Relaxed crystal structures

B2Te3 (Imm2), relaxed in r2SCAN+rVV10:
{"group": "Imm2", "cell": {"a": 3.689, "b": 11.164, "c": 5.446}, "sites": [["B", "4d", 0, 0.3337, 0], ["Te", "4d", 0, 0.1663, 0.2402], ["Te", "2b", 0, 0.5, 0.229]]}

CTe2 (I-42d), relaxed in r2SCAN+rVV10:
{"group": "I-42d", "cell": {"a": 5.772, "c": 8.85}, "sites": [["C", "4a", 0, 0, 0], ["Te", "8d", 0.2162, 0.25, 0.125]]}
